Relaxed structures from a DFT study of a Si vacancy near the interface of HfO2 on Si(001)

They can include metastable forms and reference structures, such as a clean host or a free molecule. Learned potentials proposed many of the starting structures, and made any amorphous part.

A periodic cell (H8Hf78O180Si207), relaxed in HSE06:
473
Lattice="10.8885 10.8885 0 -10.8885 10.8885 0 -0.3885 -0.5417 31.6355" pbc="T T T"
O 1.376 9.358 0.182
O 1.367 20.241 0.182
O 1.221 4.137 0.282
O 1.226 15.029 0.313
Si -3.223 8.388 0.394
Si 7.662 8.387 0.4
Si 0.196 10.473 0.418
Si -5.495 10.713 0.442
Si 0.201 21.372 0.418
Si 5.397 10.72 0.461
Si 2.432 3.064 0.553
Si 2.44 13.956 0.569
Si 0.011 5.176 0.659
Si 2.428 8.222 0.715
Si -5.027 15.853 0.747
Si 5.87 15.851 0.735
Si 0.016 16.07 0.685
Si 2.424 19.111 0.716
Si -3.412 14.069 0.769
Si 7.481 14.064 0.766
Si 1.272 1.31 1.699
Si -1.527 9.47 1.709
Si 9.362 9.479 1.702
Si 1.27 12.194 1.7
Si -1.544 4.021 1.943
Si 4.004 4.091 1.939
Si -4.155 6.79 1.902
Si 6.729 6.792 1.909
Si -6.923 9.501 1.897
Si 3.965 9.5 1.904
Si -4.321 12.22 1.863
Si 6.578 12.222 1.875
Si 4.019 14.981 1.949
Si 1.172 6.737 1.976
Si -1.55 14.91 1.953
Si 1.177 17.633 1.992
Si -2.838 10.863 3.13
Si 8.06 10.867 3.135
Si -0.118 2.601 3.168
Si -5.565 8.12 3.242
Si -0.224 8.14 3.219
Si -8.298 10.905 3.198
Si 2.588 10.898 3.204
Si -0.122 13.485 3.17
Si -0.225 19.045 3.22
Si 2.622 5.434 3.285
Si -2.796 5.469 3.307
Si 5.321 8.119 3.251
Si -5.638 13.541 3.301
Si 5.268 13.54 3.315
Si 2.632 16.328 3.291
Si -2.804 16.359 3.314
Si -4.182 9.507 4.543
Si 1.197 9.505 4.538
Si 6.711 9.509 4.542
Si 1.237 14.9 4.543
Si 1.198 20.413 4.536
Si 1.238 4.007 4.551
Si -6.931 6.804 4.642
Si 3.951 6.793 4.64
Si -1.493 12.181 4.56
Si 9.405 12.187 4.563
Si -4.224 14.945 4.587
Si 6.687 14.946 4.597
Si -1.462 6.789 4.677
Si -6.975 12.2 4.652
Si 3.92 12.195 4.653
Si -1.468 17.693 4.67
Si -2.813 2.69 5.941
Si 2.56 8.15 5.946
Si -8.325 8.176 5.938
Si -5.554 10.839 5.939
Si -0.149 10.832 5.94
Si 5.341 10.832 5.944
Si -2.847 13.569 5.921
Si -0.086 16.286 5.937
Si -0.139 -0.034 5.95
Si 2.569 2.692 5.981
Si -5.571 5.405 5.963
Si -0.079 5.384 5.956
Si 5.308 5.404 5.972
Si -2.863 8.155 5.959
Si 8.027 8.169 5.965
Si 2.568 13.579 5.969
Si 1.215 1.327 7.323
Si -1.431 4.031 7.327
Si 3.951 4.04 7.342
Si 1.257 6.745 7.339
Si -4.21 6.774 7.301
Si 6.675 6.788 7.299
Si -6.934 9.502 7.3
Si -1.498 9.484 7.327
Si 3.959 9.476 7.296
Si 9.396 9.507 7.328
Si -4.207 12.21 7.307
Si 1.209 12.204 7.291
Si 6.693 12.221 7.296
Si -1.476 14.935 7.267
Si 3.944 14.943 7.323
Si 1.247 17.666 7.312
Si -2.821 5.412 8.629
Si -5.594 8.112 8.649
Si 2.598 10.852 8.627
Si -0.141 13.569 8.637
Si -2.83 16.313 8.614
Si -0.058 2.701 8.742
Si 2.616 5.393 8.736
Si -0.135 8.107 8.673
Si 5.299 8.106 8.677
Si -2.864 10.837 8.684
Si -8.283 10.878 8.66
Si 8.048 10.881 8.687
Si -5.565 13.564 8.691
Si 5.321 13.57 8.663
Si 2.594 16.309 8.694
Si -0.128 19.027 8.67
Si -4.187 4.071 9.982
Si -1.472 6.721 10.04
Si -9.629 9.506 10.006
Si -4.253 9.455 10.021
Si 1.259 9.481 9.983
Si 6.636 9.516 10.002
Si -1.491 12.225 9.999
Si 3.928 12.212 10.009
Si 1.207 14.922 10.011
Si -4.161 14.959 9.981
Si -1.494 17.655 10.009
Si -1.459 1.35 10.051
Si 3.994 6.731 10.092
Si -6.925 6.776 10.053
Si -6.931 12.195 10.068
Si 1.354 4.002 10.182
Si -2.9 8.059 11.349
Si 8.003 8.147 11.32
Si -0.098 10.86 11.311
Si -2.877 13.556 11.339
Si -0.041 0.015 11.382
Si -2.822 2.752 11.362
Si -5.556 5.378 11.376
Si -0.091 5.386 11.434
Si 5.404 5.363 11.437
Si 2.605 8.137 11.369
Si -8.294 8.156 11.395
Si -5.576 10.83 11.401
Si 5.269 10.862 11.388
Si 2.566 13.562 11.381
Si -0.151 16.275 11.376
Si -8.069 13.57 11.632
Si -1.531 9.508 12.555
Si 9.404 9.512 12.582
Si 6.633 12.317 12.639
Si 1.312 6.749 12.74
Si 6.682 6.812 12.748
Si -4.481 12.469 12.661
Si -1.543 14.932 12.732
Si 3.957 14.906 12.719
Si 1.258 17.62 12.698
Si -1.472 4.049 12.816
Si -4.237 6.707 12.793
Si -6.975 9.498 12.821
Si 3.898 9.505 12.78
Si 1.201 12.215 12.762
Si 1.297 1.331 12.871
Si -6.468 14.851 13.09
Si -2.966 11.007 13.657
Si 8.054 10.949 13.832
Si -0.172 8.16 13.912
Si -0.248 18.933 13.909
Si 2.781 5.397 14.091
Si -5.659 8.049 14.126
Si 5.235 8.107 14.117
Si -0.143 13.613 14.117
Si 5.294 13.575 14.129
Si -2.962 16.236 14.109
Si 2.651 16.275 14.095
Si -0.069 2.729 14.207
Si -2.861 5.368 14.2
Si 2.542 10.877 14.177
Si -8.371 10.781 14.303
Si -4.173 9.596 15.02
Si 6.693 9.613 15.123
Si -4.744 14.975 15.115
Si -1.737 12.26 15.195
Si -1.568 1.304 15.362
Si -1.396 6.797 15.368
Si 1.061 9.489 15.397
Si -1.474 17.575 15.374
Si 1.057 20.171 15.369
Si 1.365 4.146 15.502
Si 1.297 14.948 15.495
Si -4.267 4.014 15.59
Si -6.96 6.695 15.641
Si 3.888 6.816 15.642
Si 3.973 12.191 15.556
Si -3.523 13.303 16.338
Si 8.104 8.323 16.374
Si -2.777 8.365 16.373
Si -7.501 11.656 16.377
Si -0.65 10.682 16.512
Si 1.939 7.708 16.64
Si 10.37 10.502 16.581
Si -5.314 10.823 16.614
Si 1.946 18.433 16.637
Si 0.345 5.906 16.686
Si 5.565 10.871 16.738
Si 0.29 16.698 16.693
Si 7.701 13.171 16.775
Si 2.915 13.851 16.883
Si 2.861 3.031 16.989
Si 5.128 5.244 16.996
O -4.348 12.076 17.093
Si 5.164 16.066 17.101
O -1.761 9.539 17.166
O 9.145 9.454 17.201
O -3.855 7.611 17.285
O 6.965 7.633 17.26
O 6.649 11.992 17.313
H -3.017 14.18 17.44
O 4.075 4.037 17.524
O 4.044 14.889 17.59
O -8.202 10.945 17.735
O -5.624 9.77 17.863
H -2.529 2.837 17.983
H 2.136 8.139 18.042
O 5.011 9.895 17.966
O -0.34 11.343 17.994
H 2.069 18.909 18.039
O -0.171 0.198 18.096
O -0.05 5.415 18.18
O -0.09 16.287 18.212
O 2.333 13.234 18.285
O 5.738 5.749 18.45
O 2.291 2.673 18.496
O -5.119 5.731 18.527
Hf 5.915 7.958 18.918
Hf -4.872 7.966 18.977
Hf -7.143 10.038 19.308
Hf -1.692 10.236 19.275
Hf 9.124 10.21 19.285
Hf 1.116 1.297 19.446
O -3.14 8.92 19.393
O 7.619 8.954 19.381
Hf 0.955 12.302 19.43
O -6.984 7.902 19.472
O 1.662 10.336 19.546
O 3.88 7.928 19.571
Hf 3.676 10.038 19.712
O -0.247 2.743 19.768
O -0.365 13.731 19.775
Hf -0.764 4.795 19.908
O -2.302 6.112 19.893
O -2.869 11.77 19.85
O 8.035 11.777 19.873
O -6.642 11.975 19.899
O 4.3 12 19.931
O -2.376 17.017 19.871
O -4.989 13.901 20.008
Hf -0.826 15.739 19.959
O 5.933 13.924 20.118
Hf -7.028 14.11 20.166
Hf 3.886 14.099 20.178
O -0.778 8.768 20.29
O -8.878 10.345 20.306
Hf -4.121 15.825 20.392
O -0.928 19.613 20.369
O 2.447 4.656 20.533
Hf -4.057 4.964 20.465
O -5.454 9.776 20.459
O 2.444 15.498 20.472
O -2.378 3.721 20.586
O -2.444 14.645 20.626
O -0.433 0.329 20.688
O 6.402 7.102 20.662
O 5.444 9.811 20.685
Hf -4.73 11.819 20.719
O -4.385 7.149 20.772
O -0.445 11.28 20.756
Hf 6.21 11.847 20.797
O 4.779 5.073 21.029
O 2.045 12.902 21.043
O 4.787 16.027 21.046
O 2.078 2.052 21.099
Hf 3.328 6.662 21.139
Hf 3.3 17.574 21.075
Hf -2.501 7.85 21.164
Hf -2.682 18.703 21.161
Hf -1.644 1.98 21.337
Hf -1.737 12.888 21.349
O 0.272 5.287 21.529
Hf 0.829 9.601 21.456
O 0.291 16.169 21.548
Hf 0.587 20.409 21.529
O 1.498 7.663 21.586
O 2.916 10.109 21.636
O 1.454 18.573 21.569
O -3.292 9.864 21.85
O 7.616 9.869 21.889
O -6.666 7.934 22.225
O -3.65 12.788 22.166
O 7.368 12.797 22.226
O -6.837 13.792 22.228
O 3.952 13.845 22.228
Hf 1.63 3.889 22.284
O 4.399 7.71 22.349
Hf 1.631 14.72 22.269
O -1.767 17.329 22.443
O -0.218 2.824 22.541
O -4.008 4.922 22.5
O -1.78 6.367 22.454
O -5.81 11.244 22.513
O -0.269 13.71 22.535
O -4.005 15.884 22.462
Hf -5.193 9.149 22.683
O 5.204 11.461 22.668
Hf 3.147 11.794 22.738
Hf -7.767 11.887 22.721
O -0.735 8.752 22.831
Hf 5.645 9.169 22.774
O 3.037 5.474 22.946
O 3.023 16.42 22.91
Hf 0.13 6.79 22.998
O -9.62 10.794 23.003
Hf 0.143 17.644 23.028
O -0.641 19.677 23.057
O 7.341 7.964 23.233
Hf -5.877 15.445 23.208
Hf 4.963 15.462 23.196
O -3.484 7.984 23.271
O 1.03 10.669 23.257
O 9.354 11.568 23.342
O -1.735 11.687 23.409
O 2.086 2.345 23.725
Hf -2.306 9.754 23.7
Hf 8.569 9.766 23.744
O 1.985 13.169 23.669
O 0.855 5.07 24.049
Hf -3.078 6.017 24.021
Hf -3.072 16.905 24.03
Hf 0.238 1.489 24.052
Hf -4.03 12.432 24.135
Hf 0.16 12.392 24.083
Hf 6.701 12.419 24.107
O 0.864 15.943 24.065
O 1.646 18.639 24.349
O 1.611 7.752 24.353
O -4.25 10.426 24.354
O 6.644 10.383 24.409
O -4.895 14.166 24.37
O 5.883 14.158 24.405
O -5.197 6.039 24.48
O 5.735 6.007 24.526
O -7.607 10.672 24.471
O 3.29 10.655 24.484
O -5.904 8.622 24.716
O 4.951 8.61 24.786
O -0.961 6.664 24.852
Hf 2.614 16.904 24.949
O -0.953 17.534 24.864
Hf 2.611 6.024 24.952
O 3.683 4.284 25.097
O 3.63 15.156 25.06
O -2.352 4.427 25.218
O -2.344 15.32 25.241
Hf -9.188 9.548 25.32
Hf 1.639 9.607 25.26
O 0.229 2.851 25.513
O 0.23 13.76 25.547
O 5.101 12.235 25.633
O -5.718 12.261 25.589
O -2.076 9.616 25.691
O 8.824 9.615 25.731
O -10.166 11.261 25.709
O 7.961 12.416 25.731
Hf -0.381 4.813 25.765
Hf -6.091 10.308 25.84
O 0.712 11.315 25.787
O -2.857 12.437 25.792
Hf -0.371 15.704 25.794
O -3.235 17.954 25.843
O -3.25 7.031 25.85
Hf 4.755 10.285 25.925
Hf -5.215 7.297 26.089
Hf 5.676 7.271 26.114
Hf -6.494 13.913 26.401
Hf 4.384 13.928 26.382
O 1.409 5.667 26.543
O -7.222 6.848 26.486
O 3.653 6.851 26.499
Hf -1.488 7.779 26.568
O 1.417 16.576 26.555
Hf -1.475 18.669 26.585
O 0.316 8.745 26.72
O 0.356 19.609 26.736
O -7.796 9.491 26.779
O 3.03 9.52 26.79
Hf -3.075 3.286 26.861
O -4.931 4.188 26.898
Hf -3.069 14.206 26.907
O -4.933 15.082 26.913
O -4.668 9.219 27.021
O 6.219 9.206 27.062
Hf 0.5 1.824 27.335
O 2.524 2.701 27.328
O -1.092 3.396 27.343
Hf 8.02 10.749 27.333
Hf -2.867 10.765 27.325
O 2.524 13.597 27.343
Hf 0.495 12.726 27.366
O -1.084 14.301 27.386
O -0.99 6 27.512
O -0.985 16.897 27.535
O -1.041 0.501 27.844
O -6.381 11.224 27.935
O -1.057 11.394 27.874
O 4.503 11.19 27.974
O -3.77 12.598 28.037
O 7.124 12.58 28.025
O -4.763 6.743 28.111
Hf 2.336 6.656 28.125
O 6.112 6.745 28.131
Hf 2.36 17.557 28.129
O -1.999 8.915 28.211
O 8.93 8.918 28.227
O -9.427 11.109 28.498
O 1.435 11.112 28.558
O -3.046 4.322 28.737
O 3.682 5.279 28.686
Hf -0.069 9.73 28.696
O 3.701 16.17 28.674
Hf -0.046 20.626 28.699
Hf -7.729 9.939 28.812
Hf 3.117 9.931 28.818
O -6.147 13.842 28.768
O 4.754 13.836 28.767
O -3.057 15.227 28.763
Hf -5.018 4.893 28.887
Hf -5.035 15.784 28.906
Hf -0.784 4.623 29.021
O -9.216 8.474 28.985
O 1.637 8.456 28.977
O 0.545 2.961 29.06
O 0.562 13.873 29.099
Hf -0.754 15.532 29.052
Hf 2.516 3.605 29.16
O 1.213 5.348 29.18
O -6.485 8.453 29.238
Hf -4.5 8.48 29.183
Hf 6.35 8.486 29.21
O -3.947 10.447 29.175
O 6.952 10.441 29.195
Hf 2.535 14.502 29.171
O 1.234 16.26 29.194
O 4.37 8.452 29.268
Hf -5.243 12.058 29.279
Hf 5.653 12.053 29.29
O -3.383 7.37 30.498
O 7.491 7.369 30.503
O -0.646 10.223 30.535
O 10.275 10.258 30.53
O -6.425 10.858 30.655
O 4.48 10.877 30.683
O -8.102 13.309 30.744
O -5.486 4.84 30.807
O 2.799 13.326 30.762
O -5.502 15.733 30.821
O -1.084 5.092 30.918
H -3.599 13.191 30.922
H 7.294 13.177 30.921
O -1.071 15.997 30.944
H 2.688 7.011 31.189
H 2.682 17.896 31.191
O -4.771 9.025 31.588
O 6.112 9.024 31.6

A periodic cell (H8Hf78O180Si207, charge -1, net moment 1 μB), relaxed in HSE06:
473
Lattice="10.8885 10.8885 0 -10.8885 10.8885 0 -0.3885 -0.5417 31.6355" pbc="T T T"
O -4.304 9.629 0.045
O 6.583 9.628 0.045
O 1.42 9.386 0.179
O 1.421 20.276 0.176
O 1.249 4.167 0.315
O 1.252 15.056 0.327
Si -3.187 8.415 0.422
Si 7.7 8.416 0.42
Si 0.224 10.484 0.417
Si 0.222 21.372 0.411
Si -5.38 10.796 0.543
Si 5.503 10.793 0.54
Si 2.445 3.073 0.577
Si 2.449 13.963 0.585
Si 0.03 5.203 0.671
Si 2.476 8.258 0.72
Si -4.989 15.854 0.746
Si 0.031 16.092 0.673
Si 2.478 19.15 0.719
Si -4.987 4.966 0.751
Si -3.363 14.082 0.806
Si 7.526 14.082 0.806
Si 1.278 1.322 1.706
Si -1.482 9.482 1.733
Si 9.405 9.486 1.73
Si 1.28 12.209 1.713
Si 4.039 4.097 1.945
Si -4.135 6.808 1.913
Si 6.751 6.808 1.908
Si -6.876 9.547 1.907
Si 4.01 9.544 1.908
Si -1.513 4.054 1.977
Si 1.209 6.769 1.975
Si -4.236 12.263 1.972
Si 6.651 12.263 1.969
Si -1.516 14.943 1.978
Si 4.046 14.986 1.958
Si 1.21 17.662 1.976
Si -0.096 2.619 3.188
Si -0.185 8.158 3.239
Si -8.278 10.925 3.207
Si -2.772 10.874 3.184
Si 2.611 10.918 3.212
Si 8.117 10.877 3.183
Si -0.099 13.507 3.189
Si -0.185 19.054 3.237
Si -2.779 5.497 3.33
Si 2.653 5.452 3.283
Si -5.542 8.144 3.254
Si 5.345 8.141 3.254
Si -5.609 13.575 3.345
Si 2.653 16.346 3.288
Si -2.786 16.386 3.328
Si 5.292 13.573 3.357
Si -1.446 1.32 4.6
Si 1.264 4.03 4.558
Si -4.18 4.091 4.631
Si -6.912 6.824 4.648
Si 3.974 6.815 4.644
Si -9.663 9.543 4.554
Si -4.155 9.523 4.563
Si 1.225 9.53 4.557
Si 6.734 9.522 4.558
Si -1.451 12.205 4.599
Si 1.26 14.922 4.554
Si -4.201 14.981 4.618
Si -1.441 6.816 4.693
Si -6.96 12.223 4.667
Si 3.932 12.218 4.669
Si -1.447 17.713 4.684
Si -5.538 10.857 5.949
Si 5.354 10.851 5.95
Si -2.828 13.59 5.941
Si -0.108 -0.019 5.977
Si -2.794 2.709 5.963
Si 2.586 2.714 5.996
Si -5.559 5.434 5.987
Si -0.061 5.404 5.963
Si 5.325 5.435 5.992
Si -8.304 8.189 5.953
Si -2.842 8.176 5.982
Si 2.582 8.168 5.956
Si 8.047 8.184 5.982
Si -0.118 10.854 5.97
Si 2.579 13.598 5.988
Si -0.073 16.299 5.951
Si 1.237 1.349 7.342
Si -1.41 4.053 7.34
Si -4.193 6.801 7.323
Si 1.269 6.77 7.346
Si 6.689 6.812 7.321
Si -6.916 9.521 7.313
Si -1.481 9.51 7.347
Si 3.972 9.502 7.305
Si 9.41 9.525 7.342
Si -4.196 12.232 7.317
Si 1.221 12.229 7.323
Si 6.701 12.238 7.307
Si -1.466 14.954 7.291
Si 3.955 14.959 7.337
Si 1.258 17.679 7.322
Si 3.964 4.067 7.353
Si -2.809 5.428 8.641
Si 2.603 10.866 8.644
Si -2.825 16.328 8.637
Si 2.626 5.421 8.742
Si -5.584 8.133 8.67
Si -0.125 8.127 8.686
Si 5.312 8.141 8.686
Si -8.27 10.892 8.674
Si -2.858 10.862 8.7
Si 8.053 10.896 8.694
Si -5.556 13.586 8.699
Si -0.139 13.591 8.671
Si 5.326 13.583 8.675
Si 2.599 16.317 8.704
Si -0.122 19.036 8.679
Si -0.042 2.72 8.755
Si -1.458 1.369 10.047
Si -4.18 4.087 9.987
Si -1.464 6.741 10.048
Si -9.626 9.516 10.008
Si -4.237 9.478 10.04
Si 1.255 9.504 10.005
Si 6.651 9.533 10.023
Si -1.5 12.243 10.033
Si 3.928 12.224 10.02
Si 1.211 14.944 10.04
Si -4.183 14.993 10.004
Si -1.489 17.669 10.027
Si -6.919 6.782 10.057
Si 3.993 6.776 10.086
Si -6.929 12.229 10.073
Si 1.368 4.03 10.19
Si 8.013 8.156 11.345
Si -0.11 10.875 11.345
Si -0.048 0.029 11.367
Si -2.822 2.764 11.362
Si -5.55 5.391 11.383
Si -0.09 5.402 11.44
Si 5.379 5.416 11.442
Si -8.301 8.148 11.387
Si -2.898 8.068 11.367
Si 2.602 8.156 11.386
Si -5.627 10.821 11.404
Si 5.262 10.87 11.393
Si -2.871 13.622 11.368
Si 2.564 13.569 11.396
Si -0.15 16.299 11.405
Si -8.067 13.591 11.643
Si -1.509 9.481 12.587
Si 9.419 9.525 12.592
Si -4.348 12.324 12.636
Si 6.619 12.332 12.627
Si 3.96 14.917 12.718
Si 1.253 17.648 12.724
Si 1.289 1.335 12.839
Si -1.474 4.063 12.812
Si -4.236 6.721 12.806
Si 1.317 6.752 12.752
Si 6.689 6.817 12.771
Si -7.005 9.487 12.812
Si 3.904 9.509 12.797
Si 1.198 12.226 12.786
Si -1.538 14.968 12.776
Si -6.514 14.926 13.093
Si -2.928 10.921 13.772
Si 8.025 10.948 13.803
Si -0.163 8.137 13.95
Si -0.217 18.991 13.958
Si 2.741 5.406 14.137
Si -5.66 8.067 14.129
Si 5.238 8.105 14.14
Si -0.154 13.619 14.143
Si 5.293 13.587 14.126
Si 2.651 16.281 14.088
Si -0.073 2.734 14.182
Si -2.863 5.372 14.206
Si 2.543 10.877 14.187
Si -2.98 16.236 14.158
Si -8.327 10.842 14.256
Si -4.237 9.598 15.137
Si 6.698 9.616 15.133
Si -4.783 14.865 15.073
Si -1.613 1.329 15.297
Si -1.736 12.261 15.25
Si -1.404 6.782 15.404
Si -9.781 9.378 15.408
Si 1.077 9.478 15.414
Si -1.472 17.602 15.384
Si 1.359 4.095 15.53
Si -6.876 12.218 15.458
Si 3.974 12.2 15.545
Si 1.297 14.962 15.493
Si -4.278 4.028 15.592
Si -6.967 6.707 15.618
Si 3.895 6.8 15.666
Si 8.115 8.342 16.401
Si -2.793 8.357 16.402
Si -3.561 13.249 16.394
Si 10.333 10.575 16.539
Si -0.638 10.664 16.527
Si 1.968 18.474 16.632
Si 0.351 5.876 16.704
Si 1.944 7.686 16.655
Si -5.438 10.871 16.701
Si 5.563 10.884 16.732
Si 0.311 16.733 16.678
Si 7.696 13.182 16.764
Si 2.943 2.886 16.866
Si 2.909 13.849 16.871
Si 5.087 5.173 17.014
Si 5.14 16.083 17.087
O -1.746 9.519 17.177
O 9.176 9.473 17.186
O -4.35 12.041 17.214
O -3.898 7.646 17.317
O 6.976 7.677 17.305
O 6.644 12.006 17.304
H -3.063 14.194 17.442
O 4.018 3.993 17.572
O 4.027 14.9 17.552
O 5.001 9.911 17.949
O -0.302 0.401 18.006
H -2.507 2.836 17.96
O -5.873 9.881 17.975
O -0.33 11.332 18.001
H 2.159 18.879 18.042
H 2.118 8.12 18.059
O -0.027 5.426 18.21
O -0.04 16.289 18.191
O 2.382 2.33 18.32
O 2.348 13.201 18.265
O -5.103 16.572 18.414
O -5.161 5.749 18.513
Hf -4.923 8.002 19.002
Hf 5.958 8.003 18.984
Hf -1.685 10.229 19.279
Hf 9.215 10.218 19.283
Hf 0.983 1.383 19.429
O -3.185 8.972 19.402
O 7.692 8.982 19.402
Hf 0.98 12.28 19.428
O 3.893 7.882 19.54
O -9.232 10.282 19.531
O 1.654 10.298 19.523
O -6.993 7.883 19.568
Hf -7.225 9.989 19.687
Hf 3.661 9.994 19.687
O -0.331 2.823 19.762
O -0.324 13.725 19.765
O -2.316 17.039 19.836
Hf -0.784 4.846 19.94
O -2.318 6.139 19.851
O -2.833 11.775 19.853
O 8.07 11.766 19.873
O 4.311 11.942 19.941
Hf -0.791 15.741 19.929
O -6.603 11.94 19.954
O -4.964 13.877 20.03
O 5.951 13.893 20.036
Hf -7.004 14.054 20.128
Hf 3.925 14.052 20.195
O -0.799 8.75 20.291
O -0.808 19.625 20.297
Hf -4.076 4.954 20.432
Hf -4.096 15.832 20.368
O 2.439 4.559 20.469
O 2.466 15.446 20.476
O -2.4 3.767 20.626
O -5.422 9.732 20.621
O 5.46 9.717 20.608
O -2.416 14.653 20.572
O -4.386 7.122 20.721
O 6.49 7.099 20.672
Hf -4.673 11.804 20.748
O -0.417 0.367 20.759
O -0.423 11.267 20.752
Hf 6.233 11.767 20.767
O 2.05 1.964 21.05
O 4.779 5.059 20.977
O 2.067 12.86 21.043
O 4.797 15.942 21.041
Hf 3.313 6.608 21.101
Hf 3.322 17.498 21.12
Hf -2.542 18.711 21.138
Hf -2.526 7.841 21.154
Hf -1.693 2.004 21.349
Hf -1.698 12.903 21.326
O 0.313 5.265 21.535
Hf -10.053 9.57 21.456
Hf 0.828 9.571 21.45
O 0.316 16.155 21.521
O 1.491 7.64 21.558
O -7.967 10.07 21.622
O 2.921 10.069 21.613
O 1.494 18.525 21.564
O -3.285 9.877 21.887
O 7.567 9.906 21.892
O -3.576 12.825 22.15
O 7.304 12.814 22.168
O -6.9 13.793 22.196
O 4.017 13.769 22.23
Hf 1.647 3.797 22.264
O -6.488 7.662 22.312
O 4.403 7.657 22.288
Hf 1.634 14.691 22.26
O -1.775 6.356 22.421
O -4.023 15.854 22.432
O -1.777 17.236 22.408
O -0.243 2.806 22.542
O -4.009 4.949 22.481
O -0.256 13.699 22.535
O -5.651 11.386 22.627
O 5.223 11.362 22.633
Hf -5.21 9.107 22.728
Hf 5.662 9.107 22.737
Hf -7.696 11.773 22.695
Hf 3.176 11.76 22.712
O -0.724 8.732 22.842
O -0.734 19.616 22.839
O 3.022 5.434 22.909
O 3.018 16.314 22.921
Hf 0.137 6.755 22.986
Hf 0.131 17.644 22.98
O -3.501 7.958 23.245
O 7.378 7.953 23.211
Hf -5.887 15.411 23.168
Hf 5.001 15.412 23.21
O -9.847 10.609 23.264
O 1.048 10.625 23.25
O -1.697 11.645 23.404
O 9.205 11.638 23.394
O 2.016 2.238 23.657
Hf -2.293 9.74 23.704
Hf 8.59 9.741 23.691
O 2.005 13.135 23.651
O 0.848 5.034 24.045
Hf -3.081 6.007 24.013
O 0.84 15.922 24.039
Hf -3.091 16.884 23.991
Hf 0.19 1.466 24.069
Hf -4.108 12.382 24.059
Hf 0.179 12.359 24.065
Hf 6.762 12.376 24.074
O 1.619 7.709 24.331
O -4.896 14.136 24.32
O 1.615 18.597 24.329
O -4.256 10.359 24.421
O 6.627 10.353 24.436
O 5.987 14.134 24.373
O -5.184 5.985 24.511
O 5.702 5.978 24.493
O -7.589 10.64 24.457
O 3.291 10.628 24.463
O -5.934 8.573 24.741
O 4.946 8.564 24.737
O -0.978 6.642 24.833
O -0.981 17.526 24.823
Hf 2.604 5.965 24.922
Hf 2.594 16.858 24.925
O 3.65 4.217 25.075
O 3.649 15.111 25.083
O -2.364 4.413 25.205
Hf -9.248 9.58 25.2
Hf 1.634 9.574 25.211
O -2.371 15.297 25.195
O 0.218 2.843 25.527
O 0.216 13.732 25.524
O -5.769 12.25 25.586
O 5.103 12.235 25.586
O -2.067 9.595 25.696
O 8.823 9.598 25.683
Hf -0.409 15.675 25.748
Hf -0.401 4.787 25.753
Hf -6.085 10.281 25.838
Hf 4.799 10.268 25.847
O -10.161 11.287 25.779
O 0.717 11.286 25.772
O -2.925 12.395 25.76
O 7.963 12.396 25.754
O -3.265 17.913 25.827
O -3.265 7.021 25.856
Hf 5.651 7.237 26.092
Hf -5.241 7.25 26.103
Hf -6.55 13.872 26.421
Hf 4.347 13.873 26.42
O 1.391 5.617 26.518
O -7.26 6.797 26.488
O 3.634 6.792 26.487
O 1.384 16.503 26.518
Hf -1.494 18.65 26.541
Hf -1.494 7.76 26.556
O 0.322 8.716 26.695
O 3.056 9.448 26.721
O -7.826 9.455 26.712
O 0.32 19.605 26.686
Hf -3.118 3.286 26.843
Hf -3.117 14.171 26.844
O -4.979 15.058 26.887
O 5.909 15.064 26.899
O -4.691 9.186 27.038
O 6.196 9.175 27.033
Hf 0.459 1.814 27.345
O -1.134 3.373 27.346
Hf -2.888 10.761 27.296
Hf 8 10.759 27.287
Hf 0.461 12.702 27.342
O -1.133 14.264 27.343
O 2.473 2.68 27.353
O 2.477 13.568 27.351
O -0.997 5.979 27.504
O -1.005 16.87 27.497
O -1.075 0.47 27.854
O -6.413 11.206 27.929
O 4.478 11.196 27.931
O -1.071 11.361 27.859
O -3.767 12.598 28.031
O 7.116 12.595 28.022
Hf 2.273 6.596 28.086
O -4.844 6.743 28.146
O 6.055 6.736 28.134
Hf 2.27 17.481 28.086
O -1.993 8.883 28.209
O 8.891 8.88 28.196
O -9.47 11.077 28.529
O 1.423 11.078 28.527
O -3.083 4.338 28.725
O 3.638 5.263 28.706
Hf -0.093 9.703 28.685
Hf -7.804 9.883 28.664
Hf 3.087 9.88 28.677
O -3.084 15.226 28.723
O 3.636 16.149 28.707
Hf -0.095 20.587 28.676
O -6.179 13.828 28.754
O 4.709 13.824 28.757
Hf -5.07 4.876 28.887
O -9.254 8.405 28.924
O 1.635 8.406 28.933
Hf -5.071 15.76 28.881
Hf -0.839 4.602 29.021
Hf -0.84 15.491 29.018
O 0.494 2.943 29.091
O -3.937 10.446 29.146
O 6.952 10.442 29.139
O 0.495 13.831 29.088
Hf 2.466 3.586 29.18
O 1.165 5.321 29.175
Hf -4.507 8.495 29.193
Hf 6.387 8.488 29.182
Hf 2.467 14.471 29.18
O 1.163 16.207 29.175
Hf -5.261 12.04 29.27
Hf 5.629 12.037 29.268
O -6.461 8.605 29.373
O 4.431 8.59 29.364
O -3.382 7.4 30.523
O 7.509 7.403 30.52
O -0.633 10.21 30.534
O 10.252 10.202 30.526
O -5.475 4.818 30.819
O -6.215 11.065 30.825
O 4.662 11.052 30.816
O -8.122 13.301 30.758
O 2.768 13.306 30.765
O -5.47 15.706 30.813
O -1.087 5.082 30.931
O -1.084 15.965 30.93
H -3.532 13.17 30.977
H 7.355 13.171 30.977
H 2.73 7.035 31.198
H 2.732 17.925 31.198
